Relaxed point defects in CaAlSnN3 (Pmc21)

Each is one defect in a periodic cell, named by the atoms that it adds and removes. Nearby atoms may have rearranged, and its site needn't be the most stable one. Unless it was free, the lattice is the bulk crystal's, which may come from another functional.

One N vacancy (Al16Ca16N47Sn16, charge +3), loosely relaxed in r2SCAN:
95
Lattice="0 12.0127 0 -10.5519 6.0064 0 0 6.0064 10.6971" pbc="T T T"
Sn -3.364 1.953 0.064
Al -1.716 5.045 0.124
Sn -7.191 7.963 0.063
Sn -3.346 7.975 0.082
Al -1.679 11.047 0.113
Al -8.833 11.054 0.124
Sn -7.21 13.985 0.082
Al -8.871 17.056 0.113
N -2.067 5.306 1.965
N -8.481 11.315 1.964
N -1.971 11.251 1.991
N -8.577 17.26 1.991
N -7.426 8.109 2.142
N -3.1 8.088 2.14
N -7.457 14.1 2.14
N -3.129 14.11 2.142
N -5.292 4.746 2.43
N -5.255 10.752 2.432
N -0.002 7.562 2.485
Ca -5.184 7.103 2.605
Ca -10.549 10.463 2.611
Ca -5.374 13.11 2.605
Ca -10.548 15.986 2.614
Sn -3.384 4.055 2.816
Al -1.719 6.965 2.803
Sn -3.383 9.987 2.8
Sn -7.164 10.065 2.817
Al -8.835 12.973 2.803
Sn -7.164 15.998 2.8
Al -8.383 6.777 2.895
Al -2.17 12.78 2.895
N -2.006 6.729 4.654
N -8.549 12.739 4.653
N -1.932 12.779 4.672
N -8.623 18.791 4.672
N -7.409 9.945 4.862
N -3.133 9.941 4.851
N -3.138 15.946 4.861
N -7.415 15.952 4.851
N -5.298 7.272 5.063
N -10.55 10.33 5.076
N -5.257 13.278 5.064
N -10.55 16.332 5.144
Ca -0.003 7.902 5.305
Ca -5.271 10.936 5.367
Ca -5.276 16.941 5.366
Al -1.68 5.048 5.463
Sn -7.174 8.003 5.501
Sn -3.379 7.965 5.47
Al -1.672 11.036 5.466
Al -8.869 11.057 5.463
Sn -7.177 13.974 5.47
Sn -3.38 14.006 5.5
Ca -0.003 13.979 5.513
Al -8.877 17.046 5.465
N -1.948 5.273 7.318
N -8.601 11.284 7.318
N -1.996 11.306 7.301
N -8.553 17.315 7.301
N -3.155 8.074 7.526
N -7.401 14.087 7.526
N -3.126 14.105 7.538
N -7.429 20.117 7.538
N -5.277 10.774 7.81
N -5.27 16.781 7.809
N -0.002 7.711 7.881
N -0.002 13.68 7.87
Ca -10.549 16.17 7.924
Ca -5.259 13.119 8.048
Ca -5.298 19.125 8.049
Al -1.702 6.955 8.116
Sn -7.198 10.077 8.142
Sn -3.359 10.053 8.123
Al -8.852 12.964 8.116
Sn -7.189 16.064 8.124
Sn -3.35 16.079 8.14
Ca -10.549 22.113 8.078
Al -1.697 12.967 8.153
Al -8.858 18.976 8.153
N -8.586 12.729 9.996
N -1.998 12.714 9.988
N -8.557 18.724 9.988
N -1.971 18.73 9.995
N -3.118 9.914 10.179
N -7.42 9.951 10.202
N -7.429 15.926 10.179
N -3.129 15.952 10.201
Ca -0.005 7.993 10.319
N -5.272 13.262 10.507
N -5.285 19.27 10.508
Ca -0.003 13.875 10.647
N -10.55 16.362 10.61
N -10.55 22.329 10.562
Ca -5.257 10.9 10.67
Ca -5.29 16.908 10.67

One N vacancy (Al16Ca16N47Sn16, charge +1), loosely relaxed in r2SCAN:
95
Lattice="0 12.0127 0 -10.5519 6.0064 0 0 6.0064 10.6971" pbc="T T T"
Ca -5.274 4.912 0
Al -1.679 5.047 0.134
Sn -7.205 7.958 0.117
Sn -3.343 7.964 0.119
Al -8.846 11.055 0.101
Al -1.701 11.054 0.104
Sn -7.204 13.967 0.129
Sn -3.351 13.961 0.13
Al -8.874 17.061 0.135
N -1.986 5.283 1.987
N -8.497 11.299 1.962
N -2.044 11.298 1.966
N -8.578 17.295 1.988
N -7.42 8.094 2.181
N -3.126 8.106 2.182
N -7.404 14.098 2.191
N -3.153 14.091 2.193
N -10.539 13.657 2.448
N -0.014 1.666 2.453
N -5.276 4.754 2.455
Ca -10.528 10.092 2.616
Ca -0.031 10.071 2.615
Ca -5.28 13.124 2.621
Ca -5.273 7.088 2.664
Sn -3.361 4.047 2.807
Al -8.886 6.962 2.796
Al -1.672 6.959 2.796
Sn -7.107 10.062 2.782
Sn -3.447 10.07 2.78
Al -8.853 12.977 2.794
Al -1.694 12.979 2.794
Sn -7.193 16.067 2.804
N -1.976 6.733 4.647
N -8.57 12.736 4.642
N -1.976 12.734 4.643
N -8.582 18.749 4.648
N -7.382 9.946 4.839
N -3.17 9.947 4.838
N -7.409 15.943 4.867
N -3.139 15.937 4.869
N -5.277 13.219 5.049
N -5.279 7.258 5.133
N -10.536 10.341 5.131
N -0.013 10.332 5.133
Ca -10.54 13.928 5.307
Ca -0.014 13.937 5.306
Sn -7.183 13.961 5.44
Sn -3.37 13.955 5.438
Ca -5.273 16.929 5.363
Al -1.67 5.048 5.457
Sn -7.2 7.965 5.455
Sn -3.358 7.966 5.452
Ca -5.276 10.904 5.5
Al -8.858 11.061 5.453
Al -1.69 11.058 5.454
Al -8.883 17.061 5.455
N -1.964 5.283 7.312
N -8.554 11.289 7.311
N -1.992 11.285 7.312
N -8.586 17.298 7.311
N -3.131 8.088 7.514
N -7.398 14.076 7.505
N -3.157 14.071 7.503
N -7.421 20.103 7.517
N -10.546 13.686 7.828
N -0.009 13.688 7.829
N -5.274 10.753 7.886
N -5.274 16.775 7.875
Ca -0.009 10.096 7.981
Ca -5.275 19.147 8.004
Ca -10.537 22.11 7.982
Al -1.68 6.964 8.133
Al -8.862 12.966 8.132
Al -1.692 12.964 8.132
Ca -5.277 13.114 8.076
Sn -7.219 16.044 8.106
Sn -3.328 16.04 8.106
Al -8.874 18.979 8.133
Sn -7.211 10.047 8.168
Sn -3.337 10.045 8.167
N -8.562 12.72 9.989
N -1.994 12.718 9.989
N -8.558 18.737 9.984
N -1.993 18.735 9.985
N -3.125 9.92 10.222
N -7.422 15.924 10.175
N -3.125 15.925 10.174
N -7.424 21.939 10.222
N -5.272 13.284 10.504
N -10.538 16.356 10.531
N -0.01 16.35 10.527
Ca -5.274 16.896 10.471
N -5.279 19.233 10.538
Ca -0.004 7.918 10.628
Ca -0.001 13.919 10.625

One N vacancy (Al16Ca16N47Sn16, charge +2, atomic moments summing to 0.3 μB), loosely relaxed in r2SCAN:
95
Lattice="0 12.0127 0 -10.5519 6.0064 0 0 6.0064 10.6971" pbc="T T T"
Sn -3.359 1.958 0.082
Al -1.703 5.047 0.121
Sn -7.195 7.967 0.082
Sn -3.355 7.971 0.103
Al -1.68 11.049 0.116
Al -8.847 11.057 0.121
Sn -7.201 13.981 0.103
Al -8.87 17.059 0.116
N -2.025 5.296 1.971
N -8.525 11.304 1.971
N -1.978 11.262 1.984
N -8.571 17.272 1.984
N -7.438 8.105 2.154
N -3.12 8.084 2.163
N -7.437 14.096 2.163
N -3.111 14.109 2.153
N -5.281 4.749 2.433
N -5.267 10.76 2.435
N -0.002 7.615 2.483
Ca 0.001 4.286 2.601
Ca -5.239 7.106 2.628
Ca -5.316 13.118 2.628
Ca -10.549 16.023 2.615
Sn -3.371 4.056 2.808
Al -8.602 6.857 2.848
Al -1.703 6.963 2.802
Sn -3.38 10.015 2.799
Sn -7.176 10.066 2.809
Al -1.951 12.859 2.849
Al -8.851 12.972 2.801
Sn -7.17 16.025 2.8
N -1.996 6.729 4.655
N -8.559 12.739 4.654
N -1.945 12.765 4.668
N -8.61 18.777 4.667
N -7.412 9.942 4.859
N -3.134 9.939 4.852
N -3.136 15.943 4.858
N -7.416 15.951 4.852
N -5.291 7.26 5.082
N -10.55 10.331 5.086
N -5.264 13.27 5.081
N -10.55 16.336 5.152
Ca -0.003 7.912 5.306
Ca -5.274 10.925 5.36
Ca -5.274 16.929 5.361
Al -1.678 5.046 5.461
Sn -7.179 7.99 5.48
Sn -3.375 7.964 5.464
Al -1.677 11.043 5.466
Al -8.871 11.055 5.461
Sn -7.181 13.975 5.463
Sn -3.375 13.993 5.48
Ca -0.003 13.964 5.47
Al -8.873 17.053 5.465
N -1.955 5.271 7.319
N -8.593 11.281 7.319
N -1.994 11.302 7.309
N -8.554 17.312 7.308
N -3.148 8.077 7.523
N -7.409 14.09 7.522
N -3.126 14.099 7.528
N -7.429 20.111 7.528
N -5.278 10.776 7.809
N -5.269 16.783 7.809
N -0.002 7.702 7.887
N -0.002 13.68 7.861
Ca -10.549 16.156 7.931
Ca -5.265 13.125 8.04
Ca -5.293 19.131 8.041
Al -1.7 6.952 8.12
Sn -7.196 10.067 8.142
Sn -3.361 10.052 8.126
Al -8.853 12.962 8.12
Sn -7.187 16.062 8.128
Sn -3.353 16.069 8.141
Ca -10.549 22.11 8.058
Al -1.695 12.967 8.153
Al -8.859 18.977 8.153
N -8.573 12.727 9.991
N -1.998 12.722 9.995
N -8.556 18.732 9.994
N -1.982 18.729 9.991
N -3.12 9.921 10.184
N -7.427 15.932 10.186
N -3.128 15.944 10.202
N -7.421 21.955 10.203
Ca -0.004 7.967 10.387
N -5.278 13.261 10.5
N -5.278 19.27 10.502
N -10.55 22.339 10.538
N -10.55 16.353 10.57
Ca -5.265 10.901 10.674
Ca -0.003 13.893 10.651
Ca -5.283 16.909 10.676

One Ca vacancy (Al16Ca15N48Sn16, charge -2), loosely relaxed in r2SCAN:
95
Lattice="0 12.0127 0 -10.5519 6.0064 0 0 6.0064 10.6971" pbc="T T T"
Al -1.69 5.066 0.112
Sn -7.163 8.001 0.091
Sn -3.39 7.998 0.089
Al -8.861 11.063 0.119
Al -1.684 11.058 0.119
Sn -7.211 13.97 0.103
Sn -3.344 13.964 0.104
Al -8.854 17.087 0.112
N -1.994 5.286 1.973
N -8.578 11.291 1.985
N -1.965 11.286 1.984
N -8.551 17.305 1.974
N -7.411 8.094 2.158
N -3.144 8.085 2.156
N -7.442 14.086 2.169
N -3.113 14.076 2.17
N -5.272 4.75 2.442
N -10.539 7.679 2.484
N -0.015 7.678 2.484
Ca -5.279 13.017 2.487
Ca -0.002 4.095 2.624
Ca -5.279 7.114 2.617
Ca -10.539 16.106 2.623
Sn -3.357 4.023 2.777
Al -8.848 6.971 2.791
Al -1.705 6.966 2.791
Sn -7.177 10.056 2.777
Sn -3.365 10.05 2.774
N -5.27 10.748 2.822
Al -8.879 12.968 2.798
Al -1.673 12.963 2.799
Sn -7.189 16.042 2.779
N -2.002 6.728 4.648
N -8.553 18.748 4.649
N -8.584 12.746 4.66
N -1.969 12.738 4.66
N -7.421 15.939 4.832
N -3.123 15.932 4.83
N -7.475 9.919 4.854
N -3.07 9.909 4.852
N -5.278 7.275 5.046
N -5.276 13.273 5.063
N -0.019 4.346 5.151
N -10.525 16.358 5.151
Ca -0.018 7.937 5.292
Ca -5.272 10.904 5.274
Ca -5.271 16.928 5.261
Ca -10.542 19.95 5.293
Al -1.703 5.053 5.473
Sn -7.175 7.971 5.471
Sn -3.379 7.964 5.474
Al -8.884 11.057 5.473
Al -1.663 11.05 5.472
Sn -7.18 13.978 5.454
Sn -3.371 13.972 5.456
Al -8.843 17.07 5.472
N -2.012 5.28 7.325
N -8.586 11.279 7.333
N -1.959 11.273 7.332
N -8.534 17.297 7.325
N -3.173 8.058 7.543
N -7.421 14.098 7.514
N -3.132 14.089 7.515
N -7.382 20.078 7.541
N -5.272 16.691 7.587
N -0.007 7.68 7.809
N -5.272 10.779 7.807
N -10.549 19.692 7.81
Ca -5.277 13.126 8.013
Ca -10.511 16.105 7.998
Ca -0.032 16.104 7.999
Al -1.69 6.956 8.136
Sn -7.188 10.046 8.133
Sn -3.357 10.042 8.132
Al -8.865 12.975 8.137
Al -1.688 12.968 8.139
Al -8.863 18.972 8.136
Sn -7.138 16.072 8.179
Sn -3.408 16.065 8.178
Ca -5.279 18.98 8.17
N -1.948 6.741 9.997
N -1.998 12.742 9.994
N -8.557 12.75 9.992
N -8.607 18.76 9.997
N -3.104 9.933 10.191
N -7.523 15.908 10.169
N -3.017 15.901 10.165
N -7.439 21.954 10.192
N -0.009 10.361 10.518
N -5.276 13.2 10.47
N -5.277 19.441 10.487
N -10.532 22.375 10.518
Ca -10.528 13.952 10.648
Ca -0.032 13.953 10.647
Ca -5.272 10.847 10.678

One Al vacancy (Al15Ca16N48Sn16, charge -3), loosely relaxed in r2SCAN:
95
Lattice="0 12.0127 0 -10.5519 6.0064 0 0 6.0064 10.6971" pbc="T T T"
Ca -10.52 13.849 0.018
Sn -3.33 2.024 0.105
Al -1.863 4.974 0.075
Sn -3.333 7.91 0.117
Sn -7.143 7.96 0.11
Ca -5.177 10.969 0.086
Al -1.704 11.02 0.102
Sn -7.253 13.945 0.112
Al -8.822 17.049 0.087
Ca -5.396 4.853 0.157
N -2.049 5.344 1.943
N -8.504 17.309 1.944
N -1.996 11.29 1.954
Ca -10.475 10.075 2.123
N -8.602 11.351 2.145
N -7.399 8.092 2.175
N -3.114 8.096 2.182
N -7.446 14.125 2.193
N -3.112 14.105 2.176
N -10.537 7.599 2.502
N -0.016 7.741 2.532
N -5.244 10.787 2.529
N -5.254 4.735 2.581
Ca -5.257 7.114 2.633
Ca -5.303 13.159 2.617
Ca -10.527 16.152 2.604
Sn -7.229 10.1 2.739
Sn -3.305 4.047 2.839
Al -8.828 6.958 2.789
Al -1.673 6.974 2.818
Sn -3.338 10.047 2.813
Al -1.688 12.957 2.794
Sn -7.196 16.055 2.842
Al -8.887 12.988 2.854
N -2.011 12.725 4.649
N -8.528 18.746 4.642
N -1.98 6.722 4.67
N -8.611 12.825 4.729
N -7.391 9.966 4.84
N -3.094 9.926 4.872
N -3.106 15.933 4.892
N -7.418 15.973 4.887
N -5.258 7.286 5.052
N -5.291 13.319 5.06
N -10.53 16.396 5.07
N -10.535 10.344 5.233
Ca -5.274 10.953 5.247
Ca -10.543 19.992 5.173
Ca -0.022 7.994 5.331
Ca -5.269 16.95 5.306
Sn -7.167 8.01 5.419
Al -8.859 11.083 5.431
Al -1.65 5.046 5.484
Sn -3.363 7.963 5.474
Al -1.643 11.06 5.487
Sn -7.194 14.013 5.508
Sn -3.376 13.964 5.481
Al -8.869 17.087 5.501
N -1.97 5.265 7.337
N -1.94 11.25 7.342
N -8.543 11.301 7.307
N -8.57 17.295 7.348
N -3.155 8.08 7.536
N -3.184 14.057 7.546
N -7.393 20.112 7.462
N -7.404 14.129 7.551
N -5.284 10.779 7.653
N -0.03 13.685 7.676
N -5.244 16.826 7.705
N -0.001 7.645 7.835
Ca -10.519 22.082 7.921
Al -1.696 6.95 8.137
Sn -7.174 10.053 8.112
Sn -3.398 10.07 8.111
Al -8.845 12.972 8.123
Al -1.668 12.958 8.106
Ca -5.318 13.087 8.112
Sn -3.375 16.055 8.126
Al -8.882 19.019 8.097
Ca -5.305 19.133 8.088
Sn -7.16 16.113 8.215
Ca -10.504 16.089 8.261
N -8.643 18.944 9.892
N -8.494 12.712 9.966
N -1.955 12.698 9.965
N -2.081 18.684 9.969
N -7.399 9.943 10.167
N -3.404 9.99 10.174
N -7.022 15.859 10.203
N -3.118 15.88 10.185
N -0.475 9.873 10.502
N -10.54 22.391 10.513
Ca -0.015 7.691 10.639
N -5.222 13.126 10.583
N -5.274 19.312 10.554

One Al vacancy (Al15Ca16N48Sn16, charge -2, atomic moments summing to 0.6 μB), loosely relaxed in r2SCAN:
95
Lattice="0 12.0127 0 -10.5519 6.0064 0 0 6.0064 10.6971" pbc="T T T"
Ca -10.503 13.893 0.017
Ca -5.313 4.814 0.072
Al -1.853 5.079 0.129
Sn -7.124 7.93 0.104
Sn -3.345 7.946 0.12
Ca -5.216 10.972 0.062
Al -1.691 11.03 0.109
Sn -7.256 13.942 0.104
Sn -3.347 13.982 0.117
Al -8.822 17.043 0.093
N -8.525 17.294 1.949
N -2.054 5.349 1.976
N -2.001 11.292 1.961
N -7.391 8.075 2.167
N -3.13 8.107 2.185
N -8.7 11.294 2.162
N -7.45 14.092 2.18
N -3.102 14.111 2.178
Ca -10.542 10.063 2.419
N -5.272 4.713 2.513
N -10.535 7.601 2.49
N -0.021 7.75 2.53
N -5.269 10.799 2.506
Ca -5.26 7.087 2.629
Ca -5.305 13.155 2.647
Ca -10.538 16.153 2.624
Sn -7.252 10.096 2.705
Sn -3.343 4.049 2.839
Al -8.825 6.949 2.786
Al -1.682 6.997 2.824
Sn -3.363 10.06 2.812
Al -8.903 12.969 2.838
Al -1.685 12.955 2.797
Sn -7.206 16.034 2.815
N -8.529 18.741 4.636
N -1.98 6.73 4.672
N -2.008 12.733 4.651
N -8.609 12.815 4.713
N -7.398 9.956 4.813
N -3.114 9.935 4.874
N -3.126 15.942 4.889
N -7.422 15.959 4.864
N -5.264 7.265 5.065
N -5.289 13.304 5.089
N -10.536 16.395 5.117
N 0.001 4.322 5.161
Ca -10.535 19.953 5.22
Ca -0.016 7.986 5.314
Ca -5.299 10.941 5.268
Ca -5.293 16.935 5.326
Sn -7.171 8.012 5.409
Al -8.867 11.07 5.401
Al -1.658 5.048 5.477
Sn -3.371 7.962 5.466
Al -1.661 11.066 5.486
Sn -7.202 14.005 5.501
Sn -3.375 13.97 5.484
Al -8.854 17.083 5.488
N -1.952 5.269 7.336
N -8.559 11.299 7.287
N -1.951 11.267 7.345
N -8.543 17.297 7.336
N -3.149 8.069 7.532
N -7.406 14.124 7.547
N -3.169 14.072 7.547
N -7.407 20.123 7.454
N -5.275 10.766 7.717
N -0.022 13.676 7.691
N -5.245 16.824 7.724
N -10.548 13.69 7.849
Ca -10.52 22.072 7.936
Ca -5.319 19.141 8.05
Al -1.68 6.955 8.138
Sn -7.191 10.057 8.113
Sn -3.378 10.051 8.104
Al -8.847 12.972 8.119
Al -1.669 12.973 8.114
Ca -5.305 13.096 8.082
Ca -10.492 16.12 8.104
Sn -3.368 16.066 8.125
Al -8.87 19.016 8.1
Sn -7.158 16.099 8.226
N -8.642 18.921 9.896
N -8.504 12.705 9.965
N -1.942 12.746 9.982
N -2.017 18.713 9.986
N -7.385 9.946 10.177
N -3.219 9.936 10.173
N -7.077 15.845 10.22
N -3.125 15.913 10.188
N -0.394 10.002 10.508
N -5.275 19.325 10.511
N -10.536 22.386 10.504
N -5.206 13.108 10.555
Ca -10.512 13.719 10.662

One Sn vacancy (Al16Ca16N48Sn15, charge -4), loosely relaxed in r2SCAN:
95
Lattice="0 12.0127 0 -10.5519 6.0064 0 0 6.0064 10.6971" pbc="T T T"
Ca -5.295 10.767 0.01
Ca -10.52 13.928 0.007
Sn -7.18 13.939 0.049
Sn -3.315 1.953 0.071
Al -1.662 5.049 0.113
Sn -3.262 7.921 0.121
Al -8.833 11.078 0.078
Al -1.661 11.053 0.135
Al -8.853 17.088 0.09
N -1.979 5.293 1.978
N -8.57 11.313 1.961
N -1.994 11.311 1.987
N -8.576 17.289 1.984
N -7.422 14.084 2.12
N -3.11 14.102 2.145
N -3.05 8.125 2.207
Ca -5.34 7.139 2.342
N -5.252 10.797 2.449
N -5.279 4.706 2.472
N -10.546 7.674 2.491
N -10.536 13.673 2.499
Ca -10.521 10.087 2.571
Ca -0.006 10.09 2.592
Ca -5.27 13.133 2.576
Sn -7.18 10.048 2.742
Sn -3.35 4.043 2.794
Al -1.669 6.967 2.821
N -7.36 8.054 2.812
Sn -3.362 10.061 2.813
Al -8.848 12.97 2.789
Al -1.679 12.981 2.793
Sn -7.213 16.04 2.779
Al -8.864 6.946 2.861
N -8.556 12.781 4.631
N -1.978 6.737 4.673
N -2.011 12.734 4.658
N -8.723 18.696 4.746
N -7.467 15.951 4.829
N -3.176 9.946 4.886
N -7.347 10.074 4.866
N -3.104 15.925 4.863
N -5.288 13.361 4.963
N -0.046 10.294 5.139
N -10.537 10.39 5.058
N -5.275 7.193 5.188
Sn -7.208 7.998 5.164
Ca -10.54 13.922 5.296
Ca -0.032 13.99 5.296
Ca -5.305 16.893 5.283
Ca -5.287 11.031 5.366
Al -8.847 11.087 5.423
Al -1.661 5.055 5.466
Sn -3.396 7.956 5.456
Al -1.696 11.048 5.478
Sn -7.189 14.004 5.474
Sn -3.398 13.96 5.504
Al -8.925 17.035 5.506
N -1.962 5.263 7.331
N -8.595 11.281 7.258
N -1.972 11.278 7.335
N -8.614 17.261 7.348
N -7.441 20.107 7.376
N -3.172 8.079 7.544
N -7.486 14.118 7.486
N -3.208 14.034 7.569
N -0.018 7.685 7.738
N -0.026 13.741 7.746
N -5.286 16.699 7.731
N -5.299 10.854 7.825
Ca -5.364 19.065 7.918
Ca -0.009 10.052 8.02
Al -1.67 6.971 8.135
Sn -7.219 10.036 8.067
Sn -3.399 10.074 8.131
Al -1.67 12.972 8.137
Sn -3.371 16.037 8.134
Al -8.882 19.003 8.057
Ca -10.514 22.152 8.081
Al -8.884 12.936 8.157
Sn -7.244 16.039 8.266
Ca -5.52 13.21 8.415
N -8.611 12.615 9.9
N -8.631 18.804 9.941
N -1.892 6.741 10.004
N -1.842 12.731 9.99
N -7.438 21.892 10.143
N -3.139 9.949 10.194
N -3.075 15.928 10.184
N -7.382 16.093 10.255
N -10.539 16.338 10.525
N -5.24 19.212 10.456
N -0.004 16.275 10.611
Ca -5.346 10.913 10.688
N -5.08 13.147 10.652
Ca -10.285 13.907 10.675

One Sn vacancy (Al16Ca16N48Sn15, charge -3, atomic moments summing to 0.7 μB), loosely relaxed in r2SCAN:
95
Lattice="0 12.0127 0 -10.5519 6.0064 0 0 6.0064 10.6971" pbc="T T T"
Ca -10.396 7.97 0.014
Ca -5.312 10.765 0.01
Sn -3.34 1.954 0.079
Al -1.663 5.056 0.115
Sn -3.294 7.916 0.109
Al -8.838 11.083 0.094
Al -1.669 11.07 0.123
Sn -7.184 13.951 0.061
Al -8.831 17.025 0.13
N -1.975 5.293 1.977
N -8.577 11.327 1.976
N -1.972 11.296 1.981
N -8.556 17.296 1.981
N -7.425 14.097 2.13
N -3.12 14.096 2.149
N -3.081 8.11 2.192
Ca -5.36 7.135 2.317
N -5.273 4.709 2.466
N -10.55 7.677 2.488
N -5.251 10.796 2.451
N -10.547 13.699 2.493
Ca -10.52 10.101 2.603
Ca -5.277 13.127 2.593
Ca -10.548 16.109 2.644
Sn -7.185 10.06 2.75
Sn -3.346 4.044 2.79
Al -1.679 6.973 2.808
N -7.367 8.065 2.802
Sn -3.359 10.054 2.794
Al -8.859 12.988 2.795
Al -1.684 12.976 2.788
Sn -7.197 16.044 2.795
Al -8.866 6.956 2.865
N -2.007 12.726 4.65
N -8.571 12.788 4.647
N -1.976 6.735 4.663
N -8.72 18.687 4.743
N -7.457 15.944 4.844
N -3.162 9.935 4.868
N -7.349 10.075 4.878
N -3.104 15.928 4.855
N -5.286 13.351 4.996
N -10.535 10.384 5.102
N -5.281 7.194 5.197
Sn -7.211 7.996 5.162
N -0.036 10.293 5.153
Ca -0.006 7.918 5.302
Ca -0.029 13.972 5.305
Ca -5.297 16.897 5.299
Sn -3.399 7.95 5.442
Ca -5.27 11.011 5.354
Al -8.843 11.089 5.441
Al -1.669 5.057 5.465
Al -1.695 11.043 5.475
Sn -7.189 13.997 5.488
Sn -3.384 13.965 5.49
Al -8.913 17.031 5.52
N -1.971 5.275 7.327
N -8.586 11.284 7.29
N -1.976 11.281 7.328
N -8.599 17.25 7.361
N -7.44 20.094 7.377
N -3.16 8.08 7.529
N -7.448 14.092 7.524
N -3.169 14.055 7.549
N -0.013 7.674 7.779
N -5.29 10.833 7.815
N -0.017 13.717 7.757
N -5.283 16.684 7.752
Ca -5.356 19.057 7.905
Ca -0.009 10.072 8.019
Ca -10.532 22.121 8.002
Al -1.686 6.969 8.141
Sn -7.201 10.012 8.051
Sn -3.387 10.064 8.127
Al -8.875 12.961 8.1
Al -1.668 12.968 8.139
Sn -3.36 16.045 8.143
Al -8.873 18.992 8.067
Ca -5.384 13.204 8.307
Sn -7.235 16.03 8.288
N -8.72 12.605 9.911
N -1.912 6.755 10.008
N -1.855 12.737 9.994
N -8.632 18.811 9.956
N -7.415 21.918 10.142
N -3.122 9.938 10.186
N -3.071 15.926 10.192
N -7.41 16.051 10.275
N -5.258 19.22 10.448
N -10.542 16.352 10.524
N -10.539 22.35 10.521
N -5.118 13.138 10.591
Ca -5.291 10.896 10.678
Ca -10.533 19.963 10.677

One interstitial N atom (Al16Ca16N49Sn16, charge +1, atomic moments summing to 1.3 μB), loosely relaxed in r2SCAN:
97
Lattice="0 12.0127 0 -10.5519 6.0064 0 0 6.0064 10.6971" pbc="T T T"
Al -1.676 5.055 0.111
Sn -7.158 7.991 0.134
Sn -3.338 7.969 0.139
Al -1.675 11.05 0.109
Al -8.845 11.066 0.109
Sn -7.193 13.986 0.136
Sn -3.374 13.992 0.137
Al -8.852 17.066 0.103
N -1.958 5.294 1.967
N -8.561 11.306 1.966
N -1.98 11.296 1.957
N -8.539 17.311 1.952
N -7.419 8.112 2.178
N -3.117 8.086 2.188
N -7.414 14.104 2.184
N -3.112 14.109 2.18
N -5.261 4.752 2.431
N -10.541 7.68 2.418
N -5.257 10.757 2.43
N -10.539 13.712 2.512
Ca -5.275 7.107 2.633
Ca -10.534 10.096 2.644
Ca -5.258 13.113 2.632
Ca -10.533 16.148 2.594
Sn -3.343 4.066 2.789
Al -8.859 6.973 2.77
Al -1.674 6.968 2.797
Sn -7.177 10.079 2.789
Sn -3.343 10.054 2.792
Al -8.85 12.979 2.796
Al -1.668 12.975 2.771
Sn -7.177 16.069 2.792
N -1.962 12.739 4.62
N -8.564 18.75 4.62
N -1.973 6.744 4.661
N -8.55 12.757 4.658
N -7.403 9.967 4.846
N -3.117 15.967 4.845
N -3.119 9.919 4.851
N -7.4 15.934 4.85
N -5.301 7.254 5.046
N -5.225 13.259 5.041
Ca -10.54 14.025 5.132
N -10.534 10.338 5.178
N -10.536 16.416 5.162
Ca -5.251 10.926 5.341
Ca -5.267 16.933 5.343
Ca -10.542 19.911 5.301
Sn -7.195 7.987 5.409
Sn -3.402 7.952 5.44
Sn -7.122 13.965 5.439
Sn -3.333 13.989 5.409
Al -1.665 5.063 5.464
Al -8.855 11.077 5.462
Al -1.693 11.069 5.452
Al -8.828 17.079 5.452
N -1.966 5.274 7.33
N -8.552 11.29 7.328
N -2.063 11.306 7.299
N -8.455 17.318 7.299
N -3.387 8.038 7.523
N -7.119 14.052 7.522
N -3.062 14.122 7.464
N -7.465 20.137 7.464
N -9.888 14.024 7.617
N -0.609 7.989 7.687
N -5.281 10.769 7.802
N -5.235 16.783 7.806
N -10.539 19.602 7.817
Ca -10.533 16.413 7.968
Ca -10.533 22.053 7.96
Sn -7.17 10.037 8.133
Sn -3.382 10.015 8.131
Al -1.698 12.973 8.126
Ca -5.079 13.077 8.054
Sn -7.135 16.028 8.13
Sn -3.349 16.036 8.134
Al -8.826 18.984 8.127
Ca -5.442 19.092 8.05
Al -2.056 6.903 8.164
Al -8.457 12.921 8.156
N -1.993 12.736 9.979
N -8.534 12.756 9.988
N -8.535 18.749 9.979
N -2.007 18.747 9.997
N -3.119 9.931 10.188
N -7.399 15.945 10.187
N -3.111 15.929 10.191
N -7.412 21.949 10.189
N -5.255 13.261 10.502
N -10.535 16.37 10.471
N -5.278 19.273 10.499
N -10.537 22.362 10.481
Ca -10.542 19.923 10.64
Ca -5.271 10.907 10.694
Ca -10.549 13.967 10.663
Ca -5.247 16.918 10.692
